Relaxed structures from a DFT study of the fcc Ir(111) / 6.9 Cl atoms per nm² / fcc Ir(111) junction

They can include metastable forms and reference structures, such as a clean host or a free molecule. Learned potentials proposed many of the starting structures, and made any amorphous part.

The stack (Cl4Ir93), relaxed in r2SCAN under constraints:
97
Lattice="8.1564 0 0 -4.0782 7.0637 0 0 0 36" pbc="T T F"
Ir 0 1.57 6.5
Ir 2.719 1.57 6.5
Ir 5.438 1.57 6.5
Ir -1.359 3.924 6.5
Ir 1.359 3.924 6.5
Ir 4.078 3.924 6.5
Ir -2.719 6.279 6.5
Ir 0 6.279 6.5
Ir 2.719 6.279 6.5
Ir 1.359 0.785 8.72
Ir 4.078 0.785 8.72
Ir 6.797 0.785 8.72
Ir 0 3.139 8.72
Ir 2.719 3.139 8.72
Ir 5.438 3.139 8.72
Ir -1.359 5.494 8.72
Ir 1.359 5.494 8.72
Ir 4.078 5.494 8.72
Ir 6.799 2.348 10.929
Ir 1.357 2.353 10.922
Ir 4.076 2.355 10.916
Ir -0.003 4.708 10.927
Ir 2.72 4.715 10.929
Ir 5.438 4.707 10.923
Ir -1.368 7.063 10.929
Ir 1.358 7.061 10.923
Ir 4.076 7.063 10.908
Ir -1.356 3.923 13.133
Ir 1.353 3.928 13.133
Ir -0.006 6.271 13.132
Ir 0.002 1.578 13.153
Ir 2.716 1.566 13.152
Ir 5.434 1.569 13.152
Ir 4.074 3.923 13.152
Ir -2.716 6.269 13.153
Ir 2.705 6.276 13.152
Ir 4.075 0.784 15.309
Ir -0.015 3.049 15.349
Ir 2.716 3.135 15.309
Ir 5.431 3.137 15.31
Ir -1.434 5.542 15.349
Ir 1.434 5.526 15.349
Ir 1.353 0.767 15.373
Ir 6.807 0.787 15.37
Ir 4.062 5.503 15.372
Cl -0.002 4.706 17.116
Cl 4.564 0.588 17.665
Ir 0.238 1.472 17.69
Cl 2.303 2.81 17.665
Cl 5.358 3.657 17.665
Ir -2.924 6.115 17.688
Ir 2.676 6.531 17.686
Ir 1.366 0.759 19.947
Ir 6.812 0.8 19.944
Ir 4.055 5.495 19.946
Ir 4.066 0.763 20.008
Ir 0 3.116 19.996
Ir 5.457 3.136 20.006
Ir 2.707 3.155 20.008
Ir -1.38 5.498 19.996
Ir 1.375 5.502 19.996
Ir 5.44 0.003 22.188
Ir 1.361 2.343 22.188
Ir -1.358 2.356 22.175
Ir 4.076 2.351 22.159
Ir -0.003 4.706 22.157
Ir 2.709 4.704 22.176
Ir 5.427 4.706 22.188
Ir -1.359 7.054 22.176
Ir 4.075 7.061 22.191
Ir -0.001 1.565 24.393
Ir 2.714 1.559 24.388
Ir 5.439 1.568 24.387
Ir -1.363 3.926 24.42
Ir 1.35 3.918 24.419
Ir 4.07 3.923 24.387
Ir -2.725 6.272 24.393
Ir 0.001 6.27 24.419
Ir 2.714 6.277 24.393
Ir 1.354 0.78 26.604
Ir 4.073 0.78 26.604
Ir 6.792 0.78 26.604
Ir -0.005 3.134 26.604
Ir 2.714 3.134 26.604
Ir 5.433 3.134 26.604
Ir -1.364 5.489 26.604
Ir 1.354 5.489 26.604
Ir 4.073 5.489 26.604
Ir 1.354 2.349 28.824
Ir 4.073 2.349 28.824
Ir 6.792 2.349 28.824
Ir -0.005 4.704 28.824
Ir 2.714 4.704 28.824
Ir 5.433 4.704 28.824
Ir -1.364 7.058 28.824
Ir 1.354 7.058 28.824
Ir 4.073 7.058 28.824

The stack (Cl4Ir93), relaxed in r2SCAN under constraints:
97
Lattice="8.1564 0 0 -4.0782 7.0637 0 0 0 36" pbc="T T F"
Ir 0 1.57 6.5
Ir 2.719 1.57 6.5
Ir 5.438 1.57 6.5
Ir -1.359 3.924 6.5
Ir 1.359 3.924 6.5
Ir 4.078 3.924 6.5
Ir -2.719 6.279 6.5
Ir 0 6.279 6.5
Ir 2.719 6.279 6.5
Ir 1.359 0.785 8.72
Ir 4.078 0.785 8.72
Ir 6.797 0.785 8.72
Ir 0 3.139 8.72
Ir 2.719 3.139 8.72
Ir 5.438 3.139 8.72
Ir -1.359 5.494 8.72
Ir 1.359 5.494 8.72
Ir 4.078 5.494 8.72
Ir 2.717 0 10.916
Ir 1.361 2.361 10.93
Ir 4.078 2.353 10.922
Ir 6.795 2.353 10.926
Ir -0.001 4.707 10.922
Ir 2.717 4.708 10.909
Ir 5.429 4.708 10.93
Ir 1.362 7.057 10.93
Ir 4.077 7.063 10.922
Ir -0.007 1.574 13.132
Ir 5.442 1.568 13.132
Ir -1.365 3.916 13.132
Ir 2.715 1.57 13.152
Ir 1.346 3.921 13.153
Ir 4.082 3.914 13.153
Ir -2.722 6.275 13.152
Ir -0.002 6.278 13.152
Ir 2.721 6.287 13.153
Ir 6.784 0.698 15.349
Ir 1.356 0.781 15.307
Ir 4.072 0.782 15.309
Ir 0.072 3.171 15.348
Ir 5.365 3.186 15.348
Ir -1.362 5.493 15.308
Ir 2.705 3.146 15.375
Ir 1.367 5.497 15.373
Ir 4.073 5.478 15.375
Cl 6.794 2.352 17.125
Cl 0.948 0.461 17.664
Cl 3.998 1.297 17.664
Ir 3.872 3.761 17.684
Ir 1.318 4.18 17.684
Cl -0.879 5.299 17.664
Ir 2.958 6.181 17.686
Ir 2.686 3.143 19.948
Ir 1.378 5.514 19.949
Ir 4.089 5.462 19.948
Ir 1.345 0.791 20.009
Ir 4.091 0.79 20.007
Ir 6.794 0.763 19.985
Ir 0.017 3.145 19.987
Ir 5.42 3.147 19.984
Ir -1.362 5.477 20.008
Ir -0.004 1.577 22.171
Ir 2.719 1.573 22.165
Ir 5.447 1.567 22.17
Ir -1.365 3.915 22.171
Ir 1.356 3.929 22.184
Ir 4.075 3.917 22.183
Ir -2.722 6.274 22.164
Ir 0.004 6.276 22.164
Ir 2.727 6.278 22.183
Ir 0.004 0.004 24.4
Ir 2.72 0 24.401
Ir 4.083 2.348 24.398
Ir -1.358 2.354 24.392
Ir 1.363 2.355 24.394
Ir -0.005 4.708 24.4
Ir 2.719 4.708 24.376
Ir 5.437 4.709 24.394
Ir 1.361 7.06 24.393
Ir 1.362 0.785 26.598
Ir 4.081 0.785 26.598
Ir 6.8 0.785 26.598
Ir 0.003 3.139 26.598
Ir 2.722 3.139 26.598
Ir 5.44 3.139 26.598
Ir -1.357 5.494 26.598
Ir 1.362 5.494 26.598
Ir 4.081 5.494 26.598
Ir 0.003 1.57 28.818
Ir 2.722 1.57 28.818
Ir 5.44 1.57 28.818
Ir -1.357 3.924 28.818
Ir 1.362 3.924 28.818
Ir 4.081 3.924 28.818
Ir -2.716 6.279 28.818
Ir 0.003 6.279 28.818
Ir 2.722 6.279 28.818

The stack (Cl4Ir93), relaxed in r2SCAN under constraints:
97
Lattice="8.1564 0 0 -4.0782 7.0637 0 0 0 36" pbc="T T F"
Ir 0 1.57 6.5
Ir 2.719 1.57 6.5
Ir 5.438 1.57 6.5
Ir -1.359 3.924 6.5
Ir 1.359 3.924 6.5
Ir 4.078 3.924 6.5
Ir -2.719 6.279 6.5
Ir 0 6.279 6.5
Ir 2.719 6.279 6.5
Ir 1.359 0.785 8.72
Ir 4.078 0.785 8.72
Ir 6.797 0.785 8.72
Ir 0 3.139 8.72
Ir 2.719 3.139 8.72
Ir 5.438 3.139 8.72
Ir -1.359 5.494 8.72
Ir 1.359 5.494 8.72
Ir 4.078 5.494 8.72
Ir 2.712 0.003 10.905
Ir 5.438 0.001 10.931
Ir 4.077 2.348 10.904
Ir -1.356 2.351 10.937
Ir 1.364 2.356 10.905
Ir 0 4.714 10.936
Ir 2.715 4.709 10.931
Ir 5.431 4.706 10.937
Ir 4.078 7.06 10.931
Ir 0.004 1.569 13.148
Ir 5.443 1.568 13.136
Ir 1.353 3.93 13.137
Ir 4.072 3.917 13.149
Ir -2.726 6.271 13.136
Ir -0.006 6.283 13.149
Ir 2.717 6.277 13.133
Ir 2.716 1.568 13.167
Ir -1.362 3.922 13.165
Ir 1.339 0.771 15.328
Ir 4.093 0.775 15.328
Ir 0.006 3.118 15.317
Ir 5.413 3.138 15.318
Ir 2.713 3.158 15.329
Ir -1.353 5.51 15.317
Ir 6.815 0.778 15.379
Ir 1.348 5.514 15.378
Ir 4.058 5.473 15.381
Ir 5.638 0.159 17.637
Ir 2.475 4.802 17.635
Ir 4.115 6.806 17.638
Cl 5.511 2.616 17.659
Cl 0.41 3.464 17.66
Cl -1.851 5.686 17.659
Cl 2.715 1.568 18.208
Ir 1.279 0.748 19.976
Ir 4.147 0.732 19.976
Ir 6.807 0.771 19.953
Ir -0.003 3.139 20.015
Ir 5.438 3.136 20.015
Ir 2.728 3.225 19.976
Ir -1.362 5.49 20.015
Ir 1.36 5.507 19.951
Ir 4.063 5.486 19.954
Ir 2.719 0.002 22.192
Ir 5.429 0.005 22.172
Ir 1.36 2.346 22.191
Ir 4.069 2.351 22.191
Ir 6.796 2.351 22.172
Ir -0.003 4.707 22.172
Ir 2.711 4.696 22.171
Ir 5.435 4.705 22.172
Ir -4.07 7.062 22.172
Ir -0.007 1.559 24.395
Ir 2.716 1.566 24.397
Ir 5.432 1.567 24.401
Ir -1.363 3.919 24.408
Ir 1.356 3.92 24.401
Ir 4.07 3.926 24.395
Ir -2.723 6.277 24.401
Ir 0.003 6.275 24.395
Ir 2.715 6.275 24.416
Ir 1.354 0.78 26.604
Ir 4.073 0.78 26.604
Ir 6.791 0.78 26.604
Ir -0.006 3.135 26.604
Ir 2.713 3.135 26.604
Ir 5.432 3.135 26.604
Ir -1.365 5.489 26.604
Ir 1.354 5.489 26.604
Ir 4.073 5.489 26.604
Ir 1.354 2.35 28.824
Ir 4.073 2.35 28.824
Ir 6.791 2.35 28.824
Ir -0.006 4.704 28.824
Ir 2.713 4.704 28.824
Ir 5.432 4.704 28.824
Ir -1.365 7.059 28.824
Ir 1.354 7.059 28.824
Ir 4.073 7.059 28.824

The stack (Cl4Ir93), relaxed in r2SCAN under constraints:
97
Lattice="8.1564 0 0 -4.0782 7.0637 0 0 0 36" pbc="T T F"
Ir 0 1.57 6.5
Ir 2.719 1.57 6.5
Ir 5.438 1.57 6.5
Ir -1.359 3.924 6.5
Ir 1.359 3.924 6.5
Ir 4.078 3.924 6.5
Ir -2.719 6.279 6.5
Ir 0 6.279 6.5
Ir 2.719 6.279 6.5
Ir 1.359 0.785 8.72
Ir 4.078 0.785 8.72
Ir 6.797 0.785 8.72
Ir 0 3.139 8.72
Ir 2.719 3.139 8.72
Ir 5.438 3.139 8.72
Ir -1.359 5.494 8.72
Ir 1.359 5.494 8.72
Ir 4.078 5.494 8.72
Ir 0.004 0.003 10.927
Ir 2.718 0.002 10.932
Ir 1.358 2.357 10.934
Ir 4.078 2.356 10.908
Ir 6.796 2.353 10.932
Ir -0.007 4.706 10.935
Ir 2.715 4.703 10.907
Ir 5.427 4.711 10.908
Ir 1.364 7.062 10.933
Ir -0.003 1.567 13.131
Ir 5.438 1.56 13.133
Ir -1.364 3.925 13.144
Ir -2.719 6.291 13.131
Ir 2.714 6.274 13.143
Ir 2.717 1.579 13.163
Ir 1.358 3.913 13.156
Ir 4.082 3.923 13.163
Ir -0.004 6.279 13.157
Ir 4.066 0.778 15.316
Ir 5.483 3.11 15.314
Ir -1.378 5.484 15.314
Ir 1.368 5.491 15.316
Ir 4.075 5.542 15.308
Ir 1.356 0.791 15.386
Ir 6.812 0.763 15.39
Ir -0.04 3.125 15.362
Ir 2.744 3.148 15.368
Ir 0.186 0.061 17.655
Cl 4.585 0.853 17.655
Ir 6.739 2.116 17.654
Ir 1.094 2.563 17.656
Cl 3.538 3.543 17.655
Cl 1.037 5.015 17.655
Cl -2.003 5.625 17.655
Ir 1.356 0.793 19.923
Ir 6.812 0.765 19.92
Ir -0.039 3.127 19.95
Ir 2.745 3.149 19.942
Ir 4.067 0.779 19.994
Ir 5.483 3.112 19.997
Ir -1.377 5.486 19.996
Ir 1.369 5.492 19.994
Ir 4.076 5.544 20.002
Ir 2.718 1.581 22.146
Ir 4.083 3.925 22.147
Ir -0.002 1.569 22.179
Ir 5.438 1.561 22.177
Ir -1.364 3.927 22.166
Ir 1.358 3.914 22.154
Ir -2.719 6.292 22.179
Ir -0.003 6.28 22.153
Ir 2.715 6.276 22.167
Ir 0.004 0.004 24.382
Ir 2.719 0.003 24.377
Ir 5.443 0 24.377
Ir -1.36 2.354 24.378
Ir 1.359 2.358 24.376
Ir 4.079 2.357 24.402
Ir -0.006 4.707 24.375
Ir 2.716 4.705 24.403
Ir 5.428 4.712 24.402
Ir 1.36 0.786 26.589
Ir 4.079 0.786 26.589
Ir 6.798 0.786 26.589
Ir 0.001 3.141 26.589
Ir 2.72 3.141 26.589
Ir 5.438 3.141 26.589
Ir -1.359 5.495 26.589
Ir 1.36 5.495 26.589
Ir 4.079 5.495 26.589
Ir 0.001 1.571 28.809
Ir 2.72 1.571 28.809
Ir 5.438 1.571 28.809
Ir -1.359 3.926 28.809
Ir 1.36 3.926 28.809
Ir 4.079 3.926 28.809
Ir -2.718 6.28 28.809
Ir 0.001 6.28 28.809
Ir 2.72 6.28 28.809

The stack (Cl4Ir94), relaxed in r2SCAN under constraints:
98
Lattice="8.1564 0 0 -4.0782 7.0637 0 0 0 36" pbc="T T F"
Ir 0 1.57 6.5
Ir 2.719 1.57 6.5
Ir 5.438 1.57 6.5
Ir -1.359 3.924 6.5
Ir 1.359 3.924 6.5
Ir 4.078 3.924 6.5
Ir -2.719 6.279 6.5
Ir 0 6.279 6.5
Ir 2.719 6.279 6.5
Ir 1.359 0.785 8.72
Ir 4.078 0.785 8.72
Ir 6.797 0.785 8.72
Ir 0 3.139 8.72
Ir 2.719 3.139 8.72
Ir 5.438 3.139 8.72
Ir -1.359 5.494 8.72
Ir 1.359 5.494 8.72
Ir 4.078 5.494 8.72
Ir 2.719 0 10.914
Ir 5.43 0.001 10.931
Ir 4.076 2.347 10.931
Ir 1.353 2.352 10.918
Ir 6.794 2.353 10.926
Ir -0.005 4.705 10.918
Ir 2.712 4.705 10.913
Ir 5.429 4.706 10.92
Ir 4.071 7.058 10.921
Ir 5.443 1.573 13.145
Ir 4.082 3.918 13.136
Ir -2.705 6.287 13.135
Ir 2.716 6.285 13.136
Ir -0.009 1.558 13.153
Ir 2.732 1.579 13.154
Ir -1.373 3.922 13.153
Ir 1.381 3.936 13.155
Ir 0.015 6.286 13.154
Ir 1.364 0.789 15.302
Ir 0.02 3.151 15.259
Ir -1.353 5.496 15.302
Ir 4.116 5.516 15.272
Ir 4.097 0.796 15.398
Ir 6.787 0.802 15.414
Ir 5.447 3.122 15.414
Ir 2.757 3.166 15.39
Ir 1.401 5.513 15.39
Cl 0.207 3.259 17.551
Cl 4.17 5.547 17.622
Cl 1.656 0.982 17.668
Ir 3.749 2.147 17.747
Cl -1.041 5.652 17.668
Ir 1.015 6.882 17.747
Ir 6.323 2.081 17.8
Ir 2.217 4.419 17.752
Ir 3.836 0.645 20.043
Ir 6.543 0.599 19.974
Ir -0.32 2.954 20.049
Ir 2.478 2.997 20.04
Ir 5.149 3.012 19.974
Ir 1.116 5.356 20.04
Ir 1.11 0.652 20.064
Ir -1.599 5.344 20.064
Ir 3.826 5.348 20.088
Ir -0.282 1.402 22.227
Ir 2.452 1.415 22.241
Ir -1.646 3.764 22.227
Ir 1.077 3.761 22.215
Ir -2.989 6.123 22.23
Ir -0.267 6.125 22.241
Ir 5.171 1.416 22.252
Ir 3.8 3.764 22.256
Ir 2.441 6.118 22.256
Ir 1.08 2.196 24.473
Ir 3.8 2.192 24.451
Ir 6.524 2.197 24.452
Ir -0.277 4.547 24.473
Ir 2.437 4.546 24.478
Ir 5.161 4.548 24.451
Ir -1.638 6.903 24.475
Ir 1.08 6.904 24.451
Ir 3.801 6.905 24.451
Ir 1.086 0.627 26.664
Ir 3.805 0.627 26.664
Ir 6.524 0.627 26.664
Ir -0.273 2.982 26.664
Ir 2.446 2.982 26.664
Ir 5.165 2.982 26.664
Ir -1.632 5.336 26.664
Ir 1.086 5.336 26.664
Ir 3.805 5.336 26.664
Ir -0.273 1.412 28.884
Ir 2.446 1.412 28.884
Ir 5.165 1.412 28.884
Ir -1.632 3.767 28.884
Ir 1.086 3.767 28.884
Ir 3.805 3.767 28.884
Ir -2.992 6.121 28.884
Ir -0.273 6.121 28.884
Ir 2.446 6.121 28.884

The stack (Cl4Ir94), relaxed in r2SCAN under constraints:
98
Lattice="8.1564 0 0 -4.0782 7.0637 0 0 0 36" pbc="T T F"
Ir 0 1.57 6.5
Ir 2.719 1.57 6.5
Ir 5.438 1.57 6.5
Ir -1.359 3.924 6.5
Ir 1.359 3.924 6.5
Ir 4.078 3.924 6.5
Ir -2.719 6.279 6.5
Ir 0 6.279 6.5
Ir 2.719 6.279 6.5
Ir 1.359 0.785 8.72
Ir 4.078 0.785 8.72
Ir 6.797 0.785 8.72
Ir 0 3.139 8.72
Ir 2.719 3.139 8.72
Ir 5.438 3.139 8.72
Ir -1.359 5.494 8.72
Ir 1.359 5.494 8.72
Ir 4.078 5.494 8.72
Ir 8.15 0.002 10.929
Ir 1.358 2.352 10.927
Ir 4.078 2.353 10.915
Ir 6.796 2.356 10.918
Ir 0 4.708 10.921
Ir 2.719 4.709 10.928
Ir 5.436 4.71 10.927
Ir -1.362 7.061 10.928
Ir 1.356 7.062 10.918
Ir 2.714 1.554 13.146
Ir 5.443 1.563 13.148
Ir -1.374 3.907 13.147
Ir 1.348 3.927 13.139
Ir 4.087 3.931 13.147
Ir -2.728 6.281 13.127
Ir 0.005 6.295 13.146
Ir 0 1.559 13.152
Ir 2.724 6.279 13.153
Ir -0.002 3.135 15.32
Ir 2.696 3.149 15.255
Ir -1.342 5.48 15.26
Ir 1.358 5.492 15.32
Ir 1.356 0.76 15.399
Ir 4.078 0.804 15.387
Ir 6.789 0.784 15.397
Ir 5.417 3.124 15.386
Ir 4.095 5.5 15.397
Ir 2.715 0.781 17.717
Ir 5.391 1.596 17.717
Cl -0.252 2.729 17.717
Cl 2.704 3.14 17.718
Ir 4.752 4.315 17.717
Cl -1.356 5.486 17.717
Cl 1.585 5.903 17.717
Ir -4.03 7.031 17.717
Ir 1.357 0.76 20.036
Ir 4.078 0.804 20.048
Ir 6.789 0.784 20.038
Ir 5.418 3.124 20.048
Ir 4.095 5.5 20.038
Ir -0.002 3.134 20.115
Ir 1.358 5.491 20.115
Ir 2.696 3.149 20.18
Ir -1.342 5.479 20.174
Ir 0 1.559 22.283
Ir 2.715 1.553 22.288
Ir 5.443 1.563 22.287
Ir -1.374 3.906 22.287
Ir 1.348 3.926 22.296
Ir 4.088 3.93 22.288
Ir -2.728 6.28 22.307
Ir 0.006 6.295 22.288
Ir 2.725 6.279 22.282
Ir 8.15 0.002 24.506
Ir -1.36 2.355 24.517
Ir 1.358 2.351 24.507
Ir 4.079 2.353 24.52
Ir -2.72 4.709 24.508
Ir 0 4.707 24.514
Ir 2.72 4.708 24.506
Ir -1.361 7.061 24.507
Ir 1.357 7.062 24.517
Ir 1.36 0.785 26.714
Ir 4.079 0.785 26.714
Ir 6.797 0.785 26.714
Ir 0 3.139 26.714
Ir 2.719 3.139 26.714
Ir 5.438 3.139 26.714
Ir -1.359 5.494 26.714
Ir 1.36 5.494 26.714
Ir 4.079 5.494 26.714
Ir 0 1.569 28.934
Ir 2.719 1.569 28.934
Ir 5.438 1.569 28.934
Ir -1.359 3.924 28.934
Ir 1.36 3.924 28.934
Ir 4.079 3.924 28.934
Ir -2.718 6.278 28.934
Ir 0 6.278 28.934
Ir 2.719 6.278 28.934

The stack (Cl4Ir93), relaxed in r2SCAN under constraints:
97
Lattice="8.1564 0 0 -4.0782 7.0637 0 0 0 36" pbc="T T F"
Ir 0 1.57 6.5
Ir 2.719 1.57 6.5
Ir 5.438 1.57 6.5
Ir -1.359 3.924 6.5
Ir 1.359 3.924 6.5
Ir 4.078 3.924 6.5
Ir -2.719 6.279 6.5
Ir 0 6.279 6.5
Ir 2.719 6.279 6.5
Ir 1.359 0.785 8.72
Ir 4.078 0.785 8.72
Ir 6.797 0.785 8.72
Ir 0 3.139 8.72
Ir 2.719 3.139 8.72
Ir 5.438 3.139 8.72
Ir -1.359 5.494 8.72
Ir 1.359 5.494 8.72
Ir 4.078 5.494 8.72
Ir 2.723 0 10.912
Ir 1.357 2.35 10.935
Ir -1.359 2.355 10.928
Ir 4.079 2.353 10.915
Ir 0.001 4.706 10.924
Ir 2.721 4.712 10.936
Ir 5.438 4.704 10.912
Ir -4.074 7.06 10.929
Ir 1.358 7.062 10.927
Ir 0.003 1.56 13.148
Ir -1.371 3.924 13.131
Ir 1.372 3.915 13.148
Ir -2.73 6.283 13.128
Ir -0.008 6.284 13.131
Ir 2.727 6.277 13.147
Ir 2.709 1.572 13.155
Ir 5.442 1.563 13.163
Ir 4.069 3.928 13.155
Ir 4.084 0.779 15.3
Ir 5.441 3.129 15.301
Ir -0.039 3.167 15.294
Ir -1.388 5.505 15.266
Ir 1.312 5.506 15.294
Ir 1.331 0.772 15.437
Ir 6.827 0.763 15.376
Ir 2.706 3.143 15.397
Ir 4.072 5.517 15.436
Cl 3.803 0.741 17.733
Ir 1.92 1.985 17.733
Cl -0.082 3.066 17.733
Cl 5.335 3.397 17.733
Ir 3.314 4.403 17.733
Cl 1.372 5.59 17.733
Ir -3.874 6.942 17.733
Ir 1.332 0.772 20.03
Ir 4.072 5.517 20.03
Ir 6.827 0.763 20.09
Ir 2.706 3.143 20.069
Ir 4.085 0.779 20.166
Ir 5.441 3.129 20.166
Ir -0.039 3.167 20.172
Ir -1.388 5.505 20.2
Ir 1.312 5.506 20.173
Ir 0.004 1.56 22.318
Ir 2.709 1.572 22.311
Ir 5.443 1.563 22.303
Ir -1.37 3.924 22.335
Ir 1.372 3.915 22.318
Ir 4.07 3.928 22.311
Ir -2.73 6.283 22.338
Ir -0.008 6.284 22.335
Ir 2.727 6.277 22.319
Ir 1.357 2.349 24.53
Ir -1.359 2.354 24.538
Ir 0.002 4.706 24.541
Ir 2.721 4.712 24.53
Ir -4.074 7.06 24.536
Ir 1.358 7.061 24.539
Ir 2.723 0 24.554
Ir 4.079 2.353 24.551
Ir 5.439 4.704 24.554
Ir 1.36 0.785 26.746
Ir 4.079 0.785 26.746
Ir 6.797 0.785 26.746
Ir 0 3.139 26.746
Ir 2.719 3.139 26.746
Ir 5.438 3.139 26.746
Ir -1.359 5.494 26.746
Ir 1.36 5.494 26.746
Ir 4.079 5.494 26.746
Ir 0 1.57 28.966
Ir 2.719 1.57 28.966
Ir 5.438 1.57 28.966
Ir -1.359 3.924 28.966
Ir 1.36 3.924 28.966
Ir 4.079 3.924 28.966
Ir -2.719 6.279 28.966
Ir 0 6.279 28.966
Ir 2.719 6.279 28.966

The stack (Cl4Ir93), relaxed in r2SCAN under constraints:
97
Lattice="8.1564 0 0 -4.0782 7.0637 0 0 0 36" pbc="T T F"
Ir 0 1.57 6.5
Ir 2.719 1.57 6.5
Ir 5.438 1.57 6.5
Ir -1.359 3.924 6.5
Ir 1.359 3.924 6.5
Ir 4.078 3.924 6.5
Ir -2.719 6.279 6.5
Ir 0 6.279 6.5
Ir 2.719 6.279 6.5
Ir 1.359 0.785 8.72
Ir 4.078 0.785 8.72
Ir 6.797 0.785 8.72
Ir 0 3.139 8.72
Ir 2.719 3.139 8.72
Ir 5.438 3.139 8.72
Ir -1.359 5.494 8.72
Ir 1.359 5.494 8.72
Ir 4.078 5.494 8.72
Ir 0.003 0.003 10.904
Ir 5.434 0.002 10.931
Ir 6.797 2.348 10.904
Ir 1.353 2.356 10.903
Ir 4.072 2.35 10.936
Ir -2.714 4.706 10.936
Ir 0.002 4.709 10.93
Ir 2.717 4.714 10.937
Ir -1.362 7.06 10.93
Ir 2.71 1.568 13.148
Ir 5.428 1.567 13.136
Ir -1.358 3.917 13.148
Ir 1.36 3.93 13.135
Ir -2.716 6.27 13.136
Ir -0.003 6.278 13.132
Ir 2.721 6.283 13.147
Ir -0.003 1.569 13.168
Ir 4.075 3.923 13.164
Ir 1.373 0.772 15.329
Ir 6.776 0.773 15.328
Ir 2.706 3.119 15.316
Ir 5.455 3.137 15.315
Ir -0.002 3.157 15.329
Ir 4.063 5.509 15.315
Ir 4.05 0.777 15.382
Ir -1.346 5.474 15.38
Ir 1.362 5.515 15.379
Ir 5.234 0.161 17.638
Ir 0.24 4.8 17.636
Ir -1.404 6.805 17.636
Cl 5.368 2.621 17.654
Cl 2.301 3.454 17.653
Cl 4.555 5.693 17.654
Cl -0.003 1.568 18.241
Ir 4.066 0.777 19.942
Ir -1.351 5.489 19.939
Ir 1.354 5.506 19.94
Ir 1.451 0.748 19.956
Ir 6.718 0.722 19.955
Ir 2.721 3.142 20.01
Ir 5.431 3.142 20.01
Ir -0.017 3.238 19.956
Ir 4.076 5.488 20.01
Ir -0.004 0.012 22.197
Ir 5.442 0.013 22.175
Ir -1.352 2.347 22.198
Ir 1.345 2.348 22.197
Ir 4.072 2.357 22.184
Ir 0.003 4.695 22.175
Ir 2.717 4.708 22.183
Ir 5.433 4.705 22.185
Ir -1.378 7.062 22.175
Ir 1.356 0.78 24.416
Ir 4.074 0.784 24.414
Ir 6.789 0.785 24.416
Ir -0.001 3.142 24.416
Ir 2.716 3.135 24.42
Ir 5.436 3.14 24.42
Ir -1.363 5.493 24.414
Ir 1.356 5.494 24.415
Ir 4.071 5.495 24.419
Ir -0.003 1.569 26.61
Ir 2.716 1.569 26.61
Ir 5.435 1.569 26.61
Ir -1.362 3.924 26.61
Ir 1.357 3.924 26.61
Ir 4.076 3.924 26.61
Ir -2.721 6.278 26.61
Ir -0.003 6.278 26.61
Ir 2.716 6.278 26.61
Ir 2.716 0 28.83
Ir 5.435 0 28.83
Ir 8.154 0 28.83
Ir 1.357 2.354 28.83
Ir 4.076 2.354 28.83
Ir 6.794 2.354 28.83
Ir -0.003 4.709 28.83
Ir 2.716 4.709 28.83
Ir 5.435 4.709 28.83

The stack (Cl4Ir94), relaxed in r2SCAN under constraints:
98
Lattice="8.1564 0 0 -4.0782 7.0637 0 0 0 36" pbc="T T F"
Ir 0 1.57 6.5
Ir 2.719 1.57 6.5
Ir 5.438 1.57 6.5
Ir -1.359 3.924 6.5
Ir 1.359 3.924 6.5
Ir 4.078 3.924 6.5
Ir -2.719 6.279 6.5
Ir 0 6.279 6.5
Ir 2.719 6.279 6.5
Ir 1.359 0.785 8.72
Ir 4.078 0.785 8.72
Ir 6.797 0.785 8.72
Ir 0 3.139 8.72
Ir 2.719 3.139 8.72
Ir 5.438 3.139 8.72
Ir -1.359 5.494 8.72
Ir 1.359 5.494 8.72
Ir 4.078 5.494 8.72
Ir 5.435 0 10.928
Ir 8.152 0 10.93
Ir 4.075 2.349 10.931
Ir 1.357 2.357 10.914
Ir 6.794 2.355 10.93
Ir -0.004 4.706 10.914
Ir 2.703 4.711 10.912
Ir 5.428 4.708 10.924
Ir -1.364 7.061 10.912
Ir 2.728 1.567 13.144
Ir 5.437 1.565 13.132
Ir -1.365 3.911 13.147
Ir 4.069 3.923 13.131
Ir -2.709 6.278 13.14
Ir 0.005 6.279 13.148
Ir 2.709 6.285 13.15
Ir -0.001 1.558 13.155
Ir 1.363 3.93 13.167
Ir 1.377 0.766 15.304
Ir 0.017 3.12 15.31
Ir 5.404 3.134 15.337
Ir -1.336 5.476 15.304
Ir 4.115 5.506 15.284
Ir 4.112 0.774 15.385
Ir 6.787 0.801 15.409
Ir 2.753 3.151 15.358
Ir 1.372 5.524 15.417
Ir 5.448 0.072 17.683
Cl 1.983 0.703 17.684
Ir 3.873 2.19 17.68
Ir 6.391 2.569 17.693
Cl 0.562 2.982 17.673
Ir 2.24 4.469 17.683
Cl -1.439 4.972 17.684
Cl 4.025 5.809 17.684
Ir 1.367 5.525 19.949
Ir 4.107 0.776 19.982
Ir 6.782 0.804 19.956
Ir 5.399 3.137 20.036
Ir 2.748 3.152 20.008
Ir 1.372 0.769 20.062
Ir 0.009 3.122 20.054
Ir -1.34 5.479 20.063
Ir 4.11 5.508 20.083
Ir -0.007 1.561 22.211
Ir 2.723 1.57 22.223
Ir 5.431 1.567 22.236
Ir -1.37 3.914 22.221
Ir 1.357 3.932 22.198
Ir 4.063 3.926 22.237
Ir -2.714 6.281 22.227
Ir 0 6.282 22.219
Ir 2.704 6.288 22.217
Ir 5.43 0.002 24.44
Ir 8.147 0.003 24.437
Ir 4.07 2.351 24.437
Ir 6.789 2.358 24.438
Ir 5.423 4.71 24.444
Ir 2.709 0 24.456
Ir 1.352 2.359 24.453
Ir -0.009 4.708 24.453
Ir 2.697 4.713 24.457
Ir 1.354 0.787 26.649
Ir 4.073 0.787 26.649
Ir 6.792 0.787 26.649
Ir -0.005 3.142 26.649
Ir 2.714 3.142 26.649
Ir 5.432 3.142 26.649
Ir -1.365 5.497 26.649
Ir 1.354 5.497 26.649
Ir 4.073 5.497 26.649
Ir -0.005 1.572 28.869
Ir 2.714 1.572 28.869
Ir 5.432 1.572 28.869
Ir -1.365 3.927 28.869
Ir 1.354 3.927 28.869
Ir 4.073 3.927 28.869
Ir -2.724 6.281 28.869
Ir -0.005 6.281 28.869
Ir 2.714 6.281 28.869
